Relaxed structures: bilayer CrAsS4

The layers stand free in vacuum.

One layer alone (2 As, 2 Cr and 8 S atoms), relaxed in r2SCAN+rVV10:
12
Lattice="6.7086 -0.0074 0 -3.9136 6.106 0 0 0 25.92" pbc="T T F"
S 4.557 0.782 14.222
S 2.614 3.814 14.222
S 1.037 0.665 14.819
As 2.902 1.86 15.062
S -0.705 3.855 15.067
Cr -0.85 1.63 16.046
Cr -2.788 4.653 16.046
S 3.776 2.42 17.026
As 0.169 4.416 17.031
S 2.034 5.611 17.274
S 0.457 2.461 17.87
S -1.486 5.493 17.87
